Relaxed crystal structures

Rb2SrSb4O12 (R-3), relaxed in r2SCAN+rVV10:
{"group": "R-3", "cell": {"a": 5.35, "c": 35.282}, "sites": [["Sr", "3a", 0, 0, 0], ["Rb", "6c", 0, 0, 0.1525], ["Sb", "6c", 0, 0, 0.4089], ["Sb", "6c", 0, 0, 0.7412], ["O", "18f", 0.0015, 0.6239, 0.0439], ["O", "18f", 0.9979, 0.3987, 0.1074]]}

Cs2SrSb4O12 (R-3), relaxed in r2SCAN+rVV10:
{"group": "R-3", "cell": {"a": 5.356, "c": 38.574}, "sites": [["Sr", "3a", 0, 0, 0], ["Cs", "6c", 0, 0, 0.1425], ["Sb", "6c", 0, 0, 0.4021], ["Sb", "6c", 0, 0, 0.7352], ["O", "18f", 0.0003, 0.6234, 0.0401], ["O", "18f", 0.9994, 0.4019, 0.0982]]}

Rb2MgSb4O12 (R-3), relaxed in r2SCAN+rVV10:
{"group": "R-3", "cell": {"a": 5.295, "c": 32.638}, "sites": [["Mg", "3a", 0, 0, 0], ["Rb", "6c", 0, 0, 0.1509], ["Sb", "6c", 0, 0, 0.4014], ["Sb", "6c", 0, 0, 0.7335], ["O", "18f", 0.0017, 0.6573, 0.0358], ["O", "18f", 0.9978, 0.4023, 0.1026]]}

Tl2SrSb4O12 (R-3), relaxed in r2SCAN+rVV10:
{"group": "R-3", "cell": {"a": 5.302, "c": 37.152}, "sites": [["Sr", "3a", 0, 0, 0], ["Tl", "6c", 0, 0, 0.1427], ["Sb", "6c", 0, 0, 0.405], ["Sb", "6c", 0, 0, 0.7383], ["O", "18f", 0.0001, 0.6228, 0.042], ["O", "18f", 1, 0.3806, 0.1016]]}

Cs2LaSb4O12Cl (R-3), relaxed in r2SCAN+rVV10:
{"group": "R-3", "cell": {"a": 5.283, "c": 46.198}, "sites": [["La", "3a", 0, 0, 0], ["Cl", "3b", 0, 0, 0.5], ["Cs", "6c", 0, 0, 0.1287], ["Sb", "6c", 0, 0, 0.3906], ["Sb", "6c", 0, 0, 0.7237], ["O", "18f", 0.0003, 0.6247, 0.0317], ["O", "18f", 0.9995, 0.377, 0.0797]]}

Cs2LaSb4O12F (R-3), relaxed in r2SCAN+rVV10:
{"group": "R-3", "cell": {"a": 5.262, "c": 43.179}, "sites": [["La", "3a", 0, 0, 0], ["F", "3b", 0, 0, 0.5], ["Cs", "6c", 0, 0, 0.1378], ["Sb", "6c", 0, 0, 0.3949], ["Sb", "6c", 0, 0, 0.7278], ["O", "18f", 0.0007, 0.6249, 0.0341], ["O", "18f", 0.9989, 0.3745, 0.0854]]}

Cs2YSb4O12F (R-3), relaxed in r2SCAN+rVV10:
{"group": "R-3", "cell": {"a": 5.242, "c": 42.129}, "sites": [["Y", "3a", 0, 0, 0], ["F", "3b", 0, 0, 0.5], ["Cs", "6c", 0, 0, 0.137], ["Sb", "6c", 0, 0, 0.3922], ["Sb", "6c", 0, 0, 0.7251], ["O", "18f", 0.0008, 0.6396, 0.0313], ["O", "18f", 0.9989, 0.3761, 0.0834]]}

Cs2YSb4O12F (R-3), relaxed in HSEsol:
{"group": "R-3", "cell": {"a": 5.211, "c": 43.004}, "sites": [["Y", "3a", 0, 0, 0], ["F", "3b", 0, 0, 0.5], ["Cs", "6c", 0, 0, 0.1344], ["Sb", "6c", 0, 0, 0.3907], ["Sb", "6c", 0, 0, 0.7237], ["O", "18f", 0.0005, 0.6397, 0.0307], ["O", "18f", 0.9992, 0.3773, 0.0812]]}

K2LaSb4O12Cl (R-3), relaxed in r2SCAN+rVV10:
{"group": "R-3", "cell": {"a": 5.261, "c": 41.986}, "sites": [["La", "3a", 0, 0, 0], ["Cl", "3b", 0, 0, 0.5], ["K", "6c", 0, 0, 0.1322], ["Sb", "6c", 0, 0, 0.3967], ["Sb", "6c", 0, 0, 0.7295], ["O", "18f", 0.0011, 0.6248, 0.035], ["O", "18f", 0.9984, 0.3711, 0.0876]]}

Na2LaSb4O12Br (R-3), relaxed in r2SCAN+rVV10:
{"group": "R-3", "cell": {"a": 5.241, "c": 40.22}, "sites": [["La", "3a", 0, 0, 0], ["Br", "3b", 0, 0, 0.5], ["Na", "6c", 0, 0, 0.1283], ["Sb", "6c", 0, 0, 0.3998], ["Sb", "6c", 0, 0, 0.7322], ["O", "18f", 0.0018, 0.624, 0.0366], ["O", "18f", 0.9972, 0.3612, 0.0912]]}

Rb2LaSb4O12F (R-3), relaxed in r2SCAN+rVV10:
{"group": "R-3", "cell": {"a": 5.259, "c": 39.923}, "sites": [["La", "3a", 0, 0, 0], ["F", "3b", 0, 0, 0.5], ["Rb", "6c", 0, 0, 0.1428], ["Sb", "6c", 0, 0, 0.4003], ["Sb", "6c", 0, 0, 0.7325], ["O", "18f", 0.0019, 0.6255, 0.0369], ["O", "18f", 0.9971, 0.3718, 0.0923]]}

Rb2LaSb4O12F (C2/m), relaxed in r2SCAN+rVV10:
{"group": "C2/m", "cell": {"a": 28.495, "b": 9.04, "c": 5.311, "beta": 90.1}, "sites": [["Rb", "4i", 0.0481, 0, 0.2068], ["Rb", "4i", 0.4524, 0, 0.21], ["La", "4i", 0.2501, 0, 0.2478], ["Sb", "8j", 0.1574, 0.1677, 0.7441], ["Sb", "8j", 0.1568, 0.3324, 0.2451], ["O", "4i", 0.1209, 0, 0.8671], ["O", "4i", 0.1988, 0, 0.6214], ["O", "4i", 0.3019, 0, 0.8769], ["O", "4i", 0.3804, 0, 0.6329], ["O", "8j", 0.1207, 0.1857, 0.433], ["O", "8j", 0.1211, 0.3135, 0.9321], ["O", "8j", 0.1985, 0.1873, 0.0571], ["O", "8j", 0.1983, 0.3134, 0.5563], ["F", "4g", 0, 0.2502, 0]]}

Tl2LaSb4O12Cl (R-3), relaxed in r2SCAN+rVV10:
{"group": "R-3", "cell": {"a": 5.278, "c": 40.679}, "sites": [["La", "3a", 0, 0, 0], ["Cl", "3b", 0, 0, 0.5], ["Tl", "6c", 0, 0, 0.1384], ["Sb", "6c", 0, 0, 0.3985], ["Sb", "6c", 0, 0, 0.7312], ["O", "18f", 0.0012, 0.6244, 0.0359], ["O", "18f", 0.9981, 0.3698, 0.09]]}

Tl2YSb4O12Cl (R-3), relaxed in r2SCAN+rVV10:
{"group": "R-3", "cell": {"a": 5.259, "c": 39.772}, "sites": [["Y", "3a", 0, 0, 0], ["Cl", "3b", 0, 0, 0.5], ["Tl", "6c", 0, 0, 0.1372], ["Sb", "6c", 0, 0, 0.3956], ["Sb", "6c", 0, 0, 0.7282], ["O", "18f", 0.0012, 0.6394, 0.033], ["O", "18f", 0.9981, 0.3721, 0.0878]]}

Tl2YSb4O12Cl (P-31c), relaxed in r2SCAN+rVV10:
{"group": "P-31c", "cell": {"a": 5.259, "c": 26.515}, "sites": [["Y", "2c", "1/3", "2/3", 0.25], ["Cl", "2b", 0, 0, 0], ["Tl", "4f", "1/3", "2/3", 0.4558], ["Sb", "4e", 0, 0, 0.3433], ["Sb", "4f", "1/3", "2/3", 0.6577], ["O", "12i", 0.3323, 0.3049, 0.2995], ["O", "12i", 0.3351, 0.0406, 0.3816]]}

Tl2YSb4O12Cl (Cm), relaxed in r2SCAN+rVV10:
{"group": "Cm", "cell": {"a": 12.621, "b": 7.373, "c": 7.454, "beta": 125.25}, "sites": [["Tl", "4b", 0, 0.209, 0], ["Y", "2a", 0.2063, 0, 0.4767], ["Sb", "2a", 0.7091, 0, 0.4786], ["Sb", "2a", 0.7115, 0, 0.9733], ["Sb", "4b", 0.4542, 0.2484, 0.4685], ["O", "2a", 0.0272, 0, 0.5236], ["O", "2a", 0.3743, 0, 0.41], ["O", "2a", 0.6438, 0, 0.164], ["O", "2a", 0.7796, 0, 0.7917], ["O", "4b", 0.0798, 0.3127, 0.7817], ["O", "4b", 0.0911, 0.2966, 0.4207], ["O", "4b", 0.326, 0.2923, 0.5395], ["O", "4b", 0.3326, 0.3054, 0.1576], ["Cl", "2a", 0.3254, 0, 0.8859]]}
